Relaxed surfaces of Sc3CoC4 (Immm)

Miller indices refer to the conventional cell with roughly a = 3.4 Å, b = 4.4 Å, c = 12.0 Å. A slab's termination, or an adsorbate's site, needn't be the most stable one. Unless it was free, the lattice is the bulk crystal's, which may come from another functional.

A (001) slab (16 C, 4 Co and 12 Sc atoms), relaxed in r2SCAN:
32
Lattice="5.5183 0 0 -1.2571 5.3736 0 0 0 25.347" pbc="T T F"
Sc 1.065 1.343 7.533
Sc 3.196 4.03 7.533
C 4.377 0.906 8.16
C 3.271 1.781 8.16
C 0.99 3.592 8.16
C -0.116 4.468 8.16
Co 0 0 9.685
Sc 2.759 0 9.697
Sc -0.629 2.687 9.697
Co 2.131 2.687 9.685
C 4.39 0.896 11.17
C 3.259 1.791 11.17
C 1.003 3.583 11.17
C -0.129 4.477 11.17
Sc 1.065 1.343 11.93
Sc 3.196 4.03 11.93
Sc 3.824 1.343 13.417
Sc 0.437 4.03 13.417
C 1.631 0.896 14.177
C 0.5 1.791 14.177
C 3.762 3.583 14.177
C 2.63 4.477 14.177
Sc 0 0 15.65
Sc 2.131 2.687 15.65
Co 2.759 0 15.662
Co -0.629 2.687 15.662
C 1.618 0.906 17.187
C 0.512 1.781 17.187
C 3.749 3.592 17.187
C 2.643 4.468 17.187
Sc 3.824 1.343 17.814
Sc 0.437 4.03 17.814
